Relaxed structures from a DFT study of an adlayer of OH on Si-terminated TaSi2(10-12)

They can include metastable forms and reference structures, such as a clean host or a free molecule. Learned potentials proposed many of the starting structures, and made any amorphous part.

A slab (H18O18Si60Ta27), relaxed in rev-vdW-DF2 with the first 45 atoms held:
123
Lattice="14.3049 0 0 -4.6427 10.6756 0 0 0 25" pbc="T T F"
Si 10.787 1.638 6
Si 6.519 2.264 6.038
Si -0.298 5.197 6
Si 9.74 5.822 6.038
Si 2.923 8.755 6
Si -1.344 9.381 6.038
Si 13.721 0.529 6.488
Si 2.636 4.087 6.488
Si 5.857 7.646 6.488
Ta 8.317 0.564 6.88
Si 4.068 1.101 6.86
Ta 11.538 4.123 6.88
Si 7.289 4.66 6.86
Ta 0.454 7.681 6.88
Si 10.509 8.218 6.86
Ta 0.257 3.004 7.31
Ta 3.478 6.563 7.31
Ta 6.698 10.121 7.31
Ta 1.67 0.107 7.74
Ta 4.891 3.665 7.74
Ta 8.112 7.224 7.74
Si 9.069 3.049 7.759
Si -2.015 6.607 7.759
Si 1.205 10.166 7.759
Si 12.182 1.921 8.132
Si 1.098 5.48 8.132
Si 4.319 9.038 8.132
Si 6.761 2.045 8.581
Si 2.493 2.671 8.62
Si 9.981 5.604 8.581
Si 5.714 6.229 8.62
Si -1.103 9.162 8.581
Si 8.935 9.788 8.62
Si 9.695 0.936 9.069
Si -1.389 4.494 9.069
Si 1.831 8.053 9.069
Si 0.042 1.508 9.442
Si 3.263 5.067 9.442
Si 6.483 8.625 9.442
Ta 4.291 0.971 9.461
Ta 7.512 4.53 9.461
Ta 10.733 8.088 9.461
Ta 10.536 3.411 9.891
Ta -0.548 6.97 9.891
Ta 2.672 10.528 9.891
Ta 11.94 0.526 10.299
Si 5.055 3.469 10.297
Si 8.248 7.027 10.287
Ta 4.077 7.675 10.315
Si -2.803 10.58 10.306
Ta 0.865 4.106 10.354
Si 8.173 2.307 10.685
Si 0.288 9.407 10.719
Si 11.4 5.882 10.758
Si 2.747 2.491 11.229
Si 5.939 6.09 11.228
Si 1.678 6.676 11.234
Si 9.168 9.648 11.182
Si 12.78 3.112 11.274
Si 4.893 10.226 11.254
Si 8.923 4.954 11.683
Si -2.155 8.485 11.653
Si 5.666 1.359 11.796
Ta 0.379 1.453 11.949
Ta 3.554 5.033 11.952
Ta 6.787 8.556 11.95
Si 10.301 1.959 12.122
Si -0.756 5.428 12.101
Si 2.416 9.063 12.169
Ta 6.599 3.806 12.28
Ta 9.782 7.413 12.291
Ta 3.321 0.246 12.375
Si 12.366 0.758 12.89
Ta 7.951 0.943 12.905
Ta 11.095 4.477 12.919
Ta 0.009 7.94 12.913
Si 1.247 3.838 12.976
Si 4.486 7.985 13.048
Si 4.207 2.945 13.204
Si 7.411 6.358 13.295
Si -3.815 9.899 13.281
Si 8.784 3.399 13.601
O 4.032 6.392 13.554
O 7.257 9.915 13.587
Si 0.615 10.27 13.973
Si 0.923 5.799 14.275
Si 12.058 2.576 14.413
H 3.407 6.284 14.385
Si 11.051 7.112 14.518
H 7.084 9.721 14.549
O 3.777 0.234 14.616
O -1.559 7.539 14.554
O 9.167 0.161 14.679
O 6.513 0.537 14.658
O 4.047 2.723 14.912
H -0.086 2.821 14.867
O 11.314 5.44 14.944
O -4.196 10.067 14.945
H 3.797 1.172 14.994
O 7.003 6.448 14.966
O 0.693 8.865 14.985
H 9.876 0.794 15.056
H -1.122 6.808 15.12
Si 4.612 9.18 15.054
H 0.517 0.316 15.25
H 3.52 3.427 15.334
O 2.334 6.04 15.297
H 6.948 0.106 15.428
O -0.893 2.769 15.436
H 6.864 5.582 15.391
H -0.133 8.781 15.511
O 11.029 1.805 15.592
H 10.706 5.098 15.623
O -0.17 5.612 15.579
H -0.625 4.743 15.661
H 6.475 8.08 15.693
O 6.106 9 15.798
H 2.25 6.839 15.858
O 10.447 7.576 15.993
H 10.147 8.51 15.961
O 3.444 8.934 16.233
H 11.54 1.441 16.338
H 3.773 9.002 17.147

A slab (H18O18Si60Ta27), relaxed in rev-vdW-DF2 with the first 45 atoms held:
123
Lattice="14.3049 0 0 -4.6427 10.6756 0 0 0 25" pbc="T T F"
Si 10.787 1.638 6
Si 6.519 2.264 6.038
Si -0.298 5.197 6
Si 9.74 5.822 6.038
Si 2.923 8.755 6
Si -1.344 9.381 6.038
Si 13.721 0.529 6.488
Si 2.636 4.087 6.488
Si 5.857 7.646 6.488
Ta 8.317 0.564 6.88
Si 4.068 1.101 6.86
Ta 11.538 4.123 6.88
Si 7.289 4.66 6.86
Ta 0.454 7.681 6.88
Si 10.509 8.218 6.86
Ta 0.257 3.004 7.31
Ta 3.478 6.563 7.31
Ta 6.698 10.121 7.31
Ta 1.67 0.107 7.74
Ta 4.891 3.665 7.74
Ta 8.112 7.224 7.74
Si 9.069 3.049 7.759
Si -2.015 6.607 7.759
Si 1.205 10.166 7.759
Si 12.182 1.921 8.132
Si 1.098 5.48 8.132
Si 4.319 9.038 8.132
Si 6.761 2.045 8.581
Si 2.493 2.671 8.62
Si 9.981 5.604 8.581
Si 5.714 6.229 8.62
Si -1.103 9.162 8.581
Si 8.935 9.788 8.62
Si 9.695 0.936 9.069
Si -1.389 4.494 9.069
Si 1.831 8.053 9.069
Si 0.042 1.508 9.442
Si 3.263 5.067 9.442
Si 6.483 8.625 9.442
Ta 4.291 0.971 9.461
Ta 7.512 4.53 9.461
Ta 10.733 8.088 9.461
Ta 10.536 3.411 9.891
Ta -0.548 6.97 9.891
Ta 2.672 10.528 9.891
Ta 11.949 0.499 10.273
Si 5.068 3.484 10.314
Ta 0.866 4.102 10.321
Si 8.241 7.018 10.299
Ta 4.082 7.674 10.337
Si -2.801 10.558 10.305
Si 8.167 2.324 10.683
Si 11.398 5.887 10.724
Si 0.278 9.397 10.736
Si 12.784 3.095 11.134
Si 2.725 2.484 11.228
Si 5.956 6.073 11.21
Si 1.668 6.666 11.248
Si 9.163 9.62 11.226
Si 4.9 10.218 11.257
Si -2.161 8.448 11.694
Si 5.662 1.383 11.764
Si 8.933 4.951 11.754
Ta 3.534 5.016 11.934
Ta 0.332 1.465 11.961
Si -0.736 5.464 12.039
Ta 6.762 8.565 11.976
Si 10.357 1.96 12.161
Si 2.393 9.064 12.195
Ta 9.787 7.375 12.328
Ta 3.308 0.244 12.381
Ta 6.598 3.83 12.358
Si 12.321 0.732 12.813
Ta 11.268 4.458 12.836
Ta 7.934 0.929 12.863
Si 1.191 3.896 12.925
Ta 0 7.888 12.95
Si 4.466 7.954 13.083
Si 4.167 2.939 13.207
Si 7.465 6.398 13.175
Si -3.81 9.934 13.294
Si 8.872 3.258 13.593
O 3.999 6.341 13.576
Si -1.076 2.896 13.752
O 7.255 10.039 13.808
Si 0.725 10.367 13.85
O 6.723 5.238 14.269
Si 0.824 5.739 14.364
H 3.447 6.186 14.412
H 8.074 9.84 14.357
Si 11.072 7.028 14.477
O 9.132 0.113 14.645
O 3.84 0.226 14.573
H 10.067 0.404 14.58
O -1.597 7.645 14.641
O 6.506 0.704 14.652
O 3.955 2.739 14.902
H 7.367 4.849 14.917
O 11.386 5.339 14.875
O 0.738 8.957 14.932
O 9.797 10.057 14.878
H 3.802 1.149 14.977
Si 4.407 9.122 15.113
O 8.869 3.814 15.213
H 3.452 3.468 15.314
H -2.003 5.205 15.27
O -0.786 2.592 15.413
O 2.266 5.728 15.371
H -1.184 7.2 15.413
H 10.027 9.28 15.45
H 6.933 0.348 15.462
H 9.695 4.273 15.471
H -0.046 9.065 15.513
H -0.29 1.765 15.578
O -0.333 5.374 15.618
H 6.5 8.61 15.644
H 2.238 8.849 15.714
H -0.238 4.459 15.973
O 10.562 7.616 16.006
O 5.682 8.833 16.119
O 3.11 9.065 16.127
H 2.204 6.27 16.18
H 9.765 7.18 16.352

A slab (H21O21Si60Ta27), relaxed in rev-vdW-DF2 with the first 45 atoms held:
129
Lattice="14.3049 0 0 -4.6427 10.6756 0 0 0 25" pbc="T T F"
Si 10.787 1.638 6
Si 6.519 2.264 6.038
Si -0.298 5.197 6
Si 9.74 5.822 6.038
Si 2.923 8.755 6
Si -1.344 9.381 6.038
Si 13.721 0.529 6.488
Si 2.636 4.087 6.488
Si 5.857 7.646 6.488
Ta 8.317 0.564 6.88
Si 4.068 1.101 6.86
Ta 11.538 4.123 6.88
Si 7.289 4.66 6.86
Ta 0.454 7.681 6.88
Si 10.509 8.218 6.86
Ta 0.257 3.004 7.31
Ta 3.478 6.563 7.31
Ta 6.698 10.121 7.31
Ta 1.67 0.107 7.74
Ta 4.891 3.665 7.74
Ta 8.112 7.224 7.74
Si 9.069 3.049 7.759
Si -2.015 6.607 7.759
Si 1.205 10.166 7.759
Si 12.182 1.921 8.132
Si 1.098 5.48 8.132
Si 4.319 9.038 8.132
Si 6.761 2.045 8.581
Si 2.493 2.671 8.62
Si 9.981 5.604 8.581
Si 5.714 6.229 8.62
Si -1.103 9.162 8.581
Si 8.935 9.788 8.62
Si 9.695 0.936 9.069
Si -1.389 4.494 9.069
Si 1.831 8.053 9.069
Si 0.042 1.508 9.442
Si 3.263 5.067 9.442
Si 6.483 8.625 9.442
Ta 4.291 0.971 9.461
Ta 7.512 4.53 9.461
Ta 10.733 8.088 9.461
Ta 10.536 3.411 9.891
Ta -0.548 6.97 9.891
Ta 2.672 10.528 9.891
Ta 11.945 0.524 10.287
Ta 0.856 4.095 10.323
Si 8.228 7.011 10.304
Ta 4.071 7.667 10.329
Si -2.794 10.588 10.301
Si 5.064 3.471 10.361
Si 8.168 2.328 10.691
Si 11.411 5.886 10.704
Si 0.301 9.406 10.723
Si 2.775 2.498 11.25
Si 5.967 6.048 11.211
Si 1.689 6.659 11.244
Si 9.144 9.626 11.176
Si 4.909 10.203 11.231
Si 12.79 3.104 11.252
Si -2.144 8.493 11.632
Si 5.663 1.36 11.706
Si 8.896 4.958 11.675
Ta 0.383 1.438 11.939
Ta 3.552 4.993 11.967
Ta 6.758 8.514 11.953
Si 10.332 1.908 12.08
Si -0.745 5.41 12.078
Si 2.416 9.031 12.201
Ta 9.825 7.397 12.264
Ta 3.327 0.241 12.377
Ta 6.613 3.769 12.435
Ta 7.967 0.899 12.84
Si 12.381 0.77 12.882
Si 1.19 3.871 12.938
Ta 11.132 4.56 12.863
Ta -0.018 7.922 12.898
Si 4.526 7.955 13.128
Si -3.845 9.882 13.263
Si 4.026 3.044 13.527
Si 8.921 3.237 13.614
O 4.064 6.355 13.591
O 7.206 9.956 13.649
Si 7.691 6.881 13.767
O 6.938 5.326 14.028
Si 0.591 10.244 13.977
Si 12.075 2.623 14.346
O 5.597 3.078 14.308
Si 0.878 5.809 14.269
H 3.4 6.277 14.391
H 7.783 9.645 14.382
Si 10.973 7.094 14.5
O 3.739 0.178 14.609
O 9.156 0.18 14.586
O -1.641 7.493 14.598
O 6.47 0.527 14.696
H 5.951 2.252 14.719
H -0.081 2.803 14.779
H 9.902 0.765 14.928
H 2.282 2.701 14.927
H 6.979 4.984 14.946
O 11.081 5.413 14.942
O -4.36 10.076 14.918
H 3.581 1.098 15.013
O 3.256 2.627 15.021
O 0.623 8.825 14.971
H -1.203 6.744 15.141
Si 4.538 9.229 15.125
H 0.291 0.338 15.194
O 8.902 3.686 15.288
O 2.252 6.178 15.273
H 6.931 0.008 15.416
O -0.868 2.745 15.38
H 10.291 5.013 15.385
O 7.673 7.394 15.396
O -0.23 5.56 15.548
H -0.217 8.747 15.477
O 11.006 1.911 15.556
H -0.623 4.662 15.645
H 2.144 7.053 15.701
H 9.488 3.07 15.786
H 8.595 7.474 15.77
H 10.27 8.631 15.935
O 10.349 7.647 15.975
H 6.506 8.432 15.963
O 3.167 9.225 16.122
O 5.774 9.079 16.185
H 11.505 1.49 16.282
H 3.408 9.183 17.065

A slab (H21O21Si60Ta27), relaxed in rev-vdW-DF2 with the first 45 atoms held:
129
Lattice="14.3049 0 0 -4.6427 10.6756 0 0 0 25" pbc="T T F"
Si 10.787 1.638 6
Si 6.519 2.264 6.038
Si -0.298 5.197 6
Si 9.74 5.822 6.038
Si 2.923 8.755 6
Si -1.344 9.381 6.038
Si 13.721 0.529 6.488
Si 2.636 4.087 6.488
Si 5.857 7.646 6.488
Ta 8.317 0.564 6.88
Si 4.068 1.101 6.86
Ta 11.538 4.123 6.88
Si 7.289 4.66 6.86
Ta 0.454 7.681 6.88
Si 10.509 8.218 6.86
Ta 0.257 3.004 7.31
Ta 3.478 6.563 7.31
Ta 6.698 10.121 7.31
Ta 1.67 0.107 7.74
Ta 4.891 3.665 7.74
Ta 8.112 7.224 7.74
Si 9.069 3.049 7.759
Si -2.015 6.607 7.759
Si 1.205 10.166 7.759
Si 12.182 1.921 8.132
Si 1.098 5.48 8.132
Si 4.319 9.038 8.132
Si 6.761 2.045 8.581
Si 2.493 2.671 8.62
Si 9.981 5.604 8.581
Si 5.714 6.229 8.62
Si -1.103 9.162 8.581
Si 8.935 9.788 8.62
Si 9.695 0.936 9.069
Si -1.389 4.494 9.069
Si 1.831 8.053 9.069
Si 0.042 1.508 9.442
Si 3.263 5.067 9.442
Si 6.483 8.625 9.442
Ta 4.291 0.971 9.461
Ta 7.512 4.53 9.461
Ta 10.733 8.088 9.461
Ta 10.536 3.411 9.891
Ta -0.548 6.97 9.891
Ta 2.672 10.528 9.891
Ta 11.944 0.517 10.279
Ta 0.852 4.091 10.311
Si 8.23 7.007 10.313
Ta 4.072 7.669 10.331
Si -2.795 10.587 10.303
Si 5.062 3.477 10.362
Si 8.167 2.333 10.687
Si 11.406 5.88 10.713
Si 0.302 9.401 10.729
Si 2.768 2.493 11.237
Si 5.958 6.043 11.219
Si 1.686 6.657 11.235
Si 9.143 9.614 11.177
Si 4.905 10.203 11.235
Si 12.783 3.111 11.272
Si -2.135 8.48 11.64
Si 5.668 1.36 11.693
Si 8.912 4.949 11.685
Ta 0.373 1.44 11.934
Ta 3.531 4.992 11.963
Ta 6.751 8.505 11.953
Si 10.334 1.887 12.071
Si -0.745 5.433 12.055
Si 2.424 9.05 12.187
Ta 9.832 7.391 12.28
Ta 3.334 0.24 12.374
Ta 6.616 3.774 12.436
Ta 7.962 0.919 12.84
Si 12.369 0.735 12.852
Si 1.17 3.881 12.913
Ta 11.152 4.572 12.918
Ta -0.001 7.924 12.935
Si 4.506 7.947 13.115
Si -3.85 9.894 13.265
Si 3.992 3.042 13.512
Si 8.947 3.25 13.626
O 3.992 6.362 13.613
O 7.193 9.941 13.657
Si 7.685 6.877 13.767
O 6.921 5.337 14.044
Si 0.62 10.297 13.974
Si 12.081 2.562 14.349
O 5.552 3.106 14.29
Si 0.739 5.771 14.319
H 3.355 6.267 14.404
H 7.803 9.627 14.364
Si 11.061 7.143 14.484
O -1.616 7.795 14.527
O 3.756 0.183 14.608
O 9.132 0.189 14.607
H -0.048 2.586 14.635
O 6.465 0.646 14.688
H 5.919 2.287 14.708
H 2.227 2.594 14.821
H 7.266 4.893 14.859
O 11.429 5.512 14.896
O 0.717 8.891 14.948
O 9.899 10.073 14.912
H 9.865 0.79 14.973
H 3.586 1.09 15.023
O 3.192 2.637 15.003
Si 4.522 9.231 15.092
H 0.185 0.334 15.195
O -0.778 2.547 15.313
O 8.704 3.678 15.264
H -1.923 5.403 15.256
O 2.125 6.072 15.338
H 1.606 8.666 15.329
H 6.939 0.222 15.446
O 7.694 7.427 15.387
H -1.282 8.091 15.398
O 11.046 1.824 15.538
O -0.364 5.264 15.544
H 9.5 3.974 15.743
H -0.4 4.279 15.668
H 8.611 7.479 15.763
H 10.292 8.645 15.91
H 2.27 5.398 16.028
O 10.463 7.672 15.974
H 6.47 8.415 15.964
O 3.112 9.199 16.057
H 11.542 1.343 16.227
O 5.707 9.02 16.197
H 3.277 8.856 16.952

A slab (H21O21Si60Ta27), relaxed in rev-vdW-DF2 with the first 45 atoms held:
129
Lattice="14.3049 0 0 -4.6427 10.6756 0 0 0 25" pbc="T T F"
Si 10.787 1.638 6
Si 6.519 2.264 6.038
Si -0.298 5.197 6
Si 9.74 5.822 6.038
Si 2.923 8.755 6
Si -1.344 9.381 6.038
Si 13.721 0.529 6.488
Si 2.636 4.087 6.488
Si 5.857 7.646 6.488
Ta 8.317 0.564 6.88
Si 4.068 1.101 6.86
Ta 11.538 4.123 6.88
Si 7.289 4.66 6.86
Ta 0.454 7.681 6.88
Si 10.509 8.218 6.86
Ta 0.257 3.004 7.31
Ta 3.478 6.563 7.31
Ta 6.698 10.121 7.31
Ta 1.67 0.107 7.74
Ta 4.891 3.665 7.74
Ta 8.112 7.224 7.74
Si 9.069 3.049 7.759
Si -2.015 6.607 7.759
Si 1.205 10.166 7.759
Si 12.182 1.921 8.132
Si 1.098 5.48 8.132
Si 4.319 9.038 8.132
Si 6.761 2.045 8.581
Si 2.493 2.671 8.62
Si 9.981 5.604 8.581
Si 5.714 6.229 8.62
Si -1.103 9.162 8.581
Si 8.935 9.788 8.62
Si 9.695 0.936 9.069
Si -1.389 4.494 9.069
Si 1.831 8.053 9.069
Si 0.042 1.508 9.442
Si 3.263 5.067 9.442
Si 6.483 8.625 9.442
Ta 4.291 0.971 9.461
Ta 7.512 4.53 9.461
Ta 10.733 8.088 9.461
Ta 10.536 3.411 9.891
Ta -0.548 6.97 9.891
Ta 2.672 10.528 9.891
Ta 11.939 0.502 10.268
Si 5.09 3.475 10.339
Ta 0.856 4.089 10.296
Si 8.228 7.005 10.294
Ta 4.09 7.652 10.332
Si -2.805 10.583 10.325
Si 8.156 2.323 10.704
Si 11.394 5.865 10.713
Si 0.305 9.383 10.74
Si 2.775 2.509 11.099
Si 12.805 3.082 11.219
Si 9.147 9.609 11.181
Si 4.888 10.208 11.236
Si 5.976 6.027 11.28
Si 1.654 6.644 11.257
Si -2.119 8.472 11.677
Si 5.633 1.325 11.761
Si 8.87 4.919 11.837
Ta 3.528 5.011 11.916
Ta 6.764 8.554 11.931
Ta 0.403 1.45 12.028
Si 10.357 1.912 12.098
Si -0.774 5.485 12.057
Si 2.406 9.074 12.174
Ta 9.806 7.332 12.27
Ta 3.128 0.356 12.547
Ta 6.542 3.733 12.5
Si 12.368 0.713 12.838
Si 1.131 4.031 12.837
Ta 7.929 0.897 12.863
Ta 11.209 4.463 12.863
Ta 0.012 7.908 12.962
Si 4.455 7.886 13.003
Si 4.058 2.912 13.158
Si 7.498 6.514 13.312
Si -3.867 9.616 13.271
Si 8.936 3.221 13.63
O 4.004 6.312 13.599
O 7.184 9.924 13.577
O 1.65 1.31 13.801
Si 0.814 10.472 13.893
H 1.863 2.143 14.267
Si 12.217 2.554 14.415
Si 0.776 5.768 14.406
H 3.407 6.182 14.412
Si 10.997 7.069 14.53
H 7.109 9.741 14.547
O 9.141 0.083 14.635
O 3.926 0.213 14.63
O 6.351 3.801 14.639
O -1.64 7.67 14.568
O 6.545 0.845 14.738
O 0.853 9.006 14.803
H 6.326 1.799 14.89
O 3.783 2.874 14.907
O 11.283 5.392 14.946
O 7.039 6.38 14.933
O 9.94 9.964 14.862
H 9.919 0.67 14.957
H 5.444 3.715 15.002
Si 4.564 9.114 14.96
H 0.504 0.215 15.089
H 3.817 1.088 15.082
H 6.696 5.458 15.096
H 3.264 3.653 15.21
O 9.015 3.764 15.24
H 1.744 8.754 15.169
O 2.266 5.654 15.346
O 11.146 1.556 15.379
H 10.537 4.972 15.448
H -1.396 8.049 15.436
H -1.183 5.464 15.548
O -0.865 2.62 15.558
H 8.096 3.853 15.58
H -0.467 3.521 15.662
O -0.225 5.298 15.692
H 6.373 7.991 15.697
O 5.993 8.904 15.793
O 10.472 7.549 16.033
H 10.083 8.449 15.982
O 3.279 8.74 15.99
H 2.195 6.081 16.22
H 11.477 1.465 16.291
H 3.221 9.259 16.814

A slab (H21O21Si60Ta27), relaxed in rev-vdW-DF2 with the first 45 atoms held:
129
Lattice="14.3049 0 0 -4.6427 10.6756 0 0 0 25" pbc="T T F"
Si 10.787 1.638 6
Si 6.519 2.264 6.038
Si -0.298 5.197 6
Si 9.74 5.822 6.038
Si 2.923 8.755 6
Si -1.344 9.381 6.038
Si 13.721 0.529 6.488
Si 2.636 4.087 6.488
Si 5.857 7.646 6.488
Ta 8.317 0.564 6.88
Si 4.068 1.101 6.86
Ta 11.538 4.123 6.88
Si 7.289 4.66 6.86
Ta 0.454 7.681 6.88
Si 10.509 8.218 6.86
Ta 0.257 3.004 7.31
Ta 3.478 6.563 7.31
Ta 6.698 10.121 7.31
Ta 1.67 0.107 7.74
Ta 4.891 3.665 7.74
Ta 8.112 7.224 7.74
Si 9.069 3.049 7.759
Si -2.015 6.607 7.759
Si 1.205 10.166 7.759
Si 12.182 1.921 8.132
Si 1.098 5.48 8.132
Si 4.319 9.038 8.132
Si 6.761 2.045 8.581
Si 2.493 2.671 8.62
Si 9.981 5.604 8.581
Si 5.714 6.229 8.62
Si -1.103 9.162 8.581
Si 8.935 9.788 8.62
Si 9.695 0.936 9.069
Si -1.389 4.494 9.069
Si 1.831 8.053 9.069
Si 0.042 1.508 9.442
Si 3.263 5.067 9.442
Si 6.483 8.625 9.442
Ta 4.291 0.971 9.461
Ta 7.512 4.53 9.461
Ta 10.733 8.088 9.461
Ta 10.536 3.411 9.891
Ta -0.548 6.97 9.891
Ta 2.672 10.528 9.891
Ta 11.948 0.524 10.285
Ta 0.853 4.097 10.348
Si 8.224 7.005 10.309
Ta 4.071 7.66 10.33
Si -2.807 10.57 10.3
Si 5.097 3.473 10.364
Si 8.143 2.334 10.722
Si 11.411 5.884 10.703
Si 0.294 9.404 10.732
Si 2.751 2.468 11.079
Si 5.982 6.038 11.218
Si 9.148 9.628 11.186
Si 4.905 10.199 11.223
Si 12.794 3.115 11.255
Si 1.682 6.655 11.267
Si -2.156 8.485 11.641
Si 8.874 4.947 11.701
Si 5.639 1.355 11.769
Ta 0.384 1.441 11.94
Ta 3.56 4.994 11.94
Ta 6.763 8.526 11.951
Si 10.343 1.903 12.077
Si -0.759 5.436 12.066
Si 2.408 9.007 12.185
Ta 9.818 7.393 12.266
Ta 3.298 0.26 12.384
Ta 6.524 3.746 12.608
Ta 7.974 0.884 12.848
Si 12.391 0.77 12.879
Ta 11.142 4.568 12.863
Ta -0.038 7.913 12.905
Si 1.285 3.843 12.996
Si 4.534 7.937 13.128
Si 3.695 2.895 13.292
Si -3.807 9.876 13.26
Si 8.95 3.222 13.607
O 4.058 6.338 13.584
O 7.205 9.965 13.651
Si 7.711 6.943 13.794
O 6.927 5.428 14.045
Si 0.571 10.25 13.976
Si 12.133 2.637 14.34
Si 0.855 5.775 14.288
H 3.376 6.274 14.375
H 7.761 9.645 14.396
Si 10.97 7.095 14.504
O 3.752 0.209 14.632
O 9.176 0.165 14.584
O 6.144 3.218 14.588
O -1.647 7.5 14.602
O 6.501 0.465 14.68
H 6.393 2.308 14.844
H 9.933 0.741 14.916
H -0.014 2.825 14.886
H 6.942 5 14.932
O 11.084 5.418 14.938
O -4.291 10.089 14.915
H 3.731 1.166 15.001
O 3.667 2.7 14.994
O 0.607 8.817 14.959
Si 4.548 9.215 15.125
H 0.441 0.344 15.203
H 4.572 3.051 15.248
H -1.211 6.754 15.153
O 9.007 3.693 15.268
O 2.233 6.21 15.257
O -0.846 2.756 15.413
H 10.286 4.994 15.354
O 7.709 7.498 15.406
H 2.306 10.585 15.385
O 11.054 1.9 15.532
H -0.23 8.739 15.471
O -0.252 5.58 15.575
H 2.122 7.104 15.648
H 9.599 3.062 15.744
H -0.638 4.683 15.699
H 8.634 7.545 15.784
H 10.315 8.644 15.944
O 10.36 7.657 15.982
H 6.522 8.457 15.992
O 3.161 9.198 16.1
O 5.762 9.076 16.208
H 11.55 1.508 16.275
H 3.384 9.182 17.048

A slab (H27O27Si60Ta27), relaxed in rev-vdW-DF2 with the first 45 atoms held:
141
Lattice="14.3049 0 0 -4.6427 10.6756 0 0 0 25" pbc="T T F"
Si 10.787 1.638 6
Si 6.519 2.264 6.038
Si -0.298 5.197 6
Si 9.74 5.822 6.038
Si 2.923 8.755 6
Si -1.344 9.381 6.038
Si 13.721 0.529 6.488
Si 2.636 4.087 6.488
Si 5.857 7.646 6.488
Ta 8.317 0.564 6.88
Si 4.068 1.101 6.86
Ta 11.538 4.123 6.88
Si 7.289 4.66 6.86
Ta 0.454 7.681 6.88
Si 10.509 8.218 6.86
Ta 0.257 3.004 7.31
Ta 3.478 6.563 7.31
Ta 6.698 10.121 7.31
Ta 1.67 0.107 7.74
Ta 4.891 3.665 7.74
Ta 8.112 7.224 7.74
Si 9.069 3.049 7.759
Si -2.015 6.607 7.759
Si 1.205 10.166 7.759
Si 12.182 1.921 8.132
Si 1.098 5.48 8.132
Si 4.319 9.038 8.132
Si 6.761 2.045 8.581
Si 2.493 2.671 8.62
Si 9.981 5.604 8.581
Si 5.714 6.229 8.62
Si -1.103 9.162 8.581
Si 8.935 9.788 8.62
Si 9.695 0.936 9.069
Si -1.389 4.494 9.069
Si 1.831 8.053 9.069
Si 0.042 1.508 9.442
Si 3.263 5.067 9.442
Si 6.483 8.625 9.442
Ta 4.291 0.971 9.461
Ta 7.512 4.53 9.461
Ta 10.733 8.088 9.461
Ta 10.536 3.411 9.891
Ta -0.548 6.97 9.891
Ta 2.672 10.528 9.891
Ta 0.842 4.026 10.215
Ta 11.911 0.508 10.297
Ta 4.065 7.604 10.253
Si 5.059 3.411 10.379
Si 8.309 6.981 10.351
Si -2.793 10.537 10.386
Si 8.171 2.329 10.737
Si 11.395 5.892 10.752
Si 0.254 9.452 10.781
Si 4.916 10.178 11.124
Si 12.783 3.027 11.189
Si 6.058 6.002 11.158
Si 1.671 6.519 11.226
Si 9.224 9.587 11.206
Si 2.773 2.485 11.299
Si 5.712 1.325 11.678
Si 8.903 4.887 11.667
Si -2.194 8.41 11.726
Si 2.364 8.799 11.844
Si 10.258 1.907 12.01
Ta 6.735 8.559 11.981
Ta 0.262 1.397 12.064
Ta 3.517 4.959 12.06
Si -0.776 5.401 12.092
Ta 6.674 3.8 12.433
Ta 9.824 7.359 12.434
Ta 3.447 0.247 12.462
Si 1.186 3.9 12.712
Si 4.696 7.211 12.671
Ta 11.138 4.31 12.785
Si 12.43 0.205 12.854
Ta 7.981 0.868 12.9
Ta 0.014 7.823 12.882
O 3.023 9.383 13.361
O 1.432 0.279 13.675
O 4.668 3.819 13.666
O 7.748 7.453 13.683
Si 5.43 10.056 13.708
H 2.396 9.197 14.116
Si -3.951 9.366 14.092
Si 3.977 2.235 14.198
Si 7.071 5.837 14.189
Si 2.62 5.955 14.348
O 11.38 0.465 14.403
Si -0.482 2.622 14.367
H 4.878 4.429 14.436
H 7.966 8.127 14.393
H 1.607 0.862 14.471
O 12.145 3.075 14.455
Si 8.207 3.189 14.462
Si -2.528 6.089 14.51
O 0.977 6.436 14.467
H 11.176 1.414 14.607
O 9.695 4.055 14.573
H 0.392 5.649 14.597
O -1.386 7.345 14.6
Si 0.239 10.399 14.593
O 6.478 0.498 14.681
O 10.308 6.957 14.701
O 0.923 8.819 14.654
O 8.872 1.616 14.88
O 2.495 2.312 14.999
H -1.832 8.185 15.005
H 3.75 8 15.145
O 8.967 9.497 15.077
H 12.013 3.655 15.248
O 5.729 5.843 15.244
H 9.517 6.495 15.155
O 4.951 9.406 15.234
H 6.271 1.275 15.251
H 4.965 6.475 15.268
O -0.068 3.959 15.43
O 3.333 7.137 15.375
O -2.803 9.258 15.394
H 8.837 10.412 15.442
H 10.012 4.231 15.483
H 0.857 8.271 15.463
H 8.445 1.176 15.642
O -0.347 1.422 15.597
H 2.512 3.097 15.6
H 0.883 4.078 15.642
O 8.156 5.931 15.629
O 4.89 2.357 15.662
O 2.638 4.815 15.675
H 5.698 2.92 15.761
H 5.579 9.607 15.949
O 7.475 3.311 16.015
O 11.847 5.359 16.072
H -3.235 8.889 16.183
O -0.226 10.367 16.2
H 7.463 4.243 16.311
H -1.541 5.131 16.329
H 7.713 6.494 16.29
H 4.125 0.552 16.544
H -0.151 1.81 16.467
H 2.919 5.275 16.487
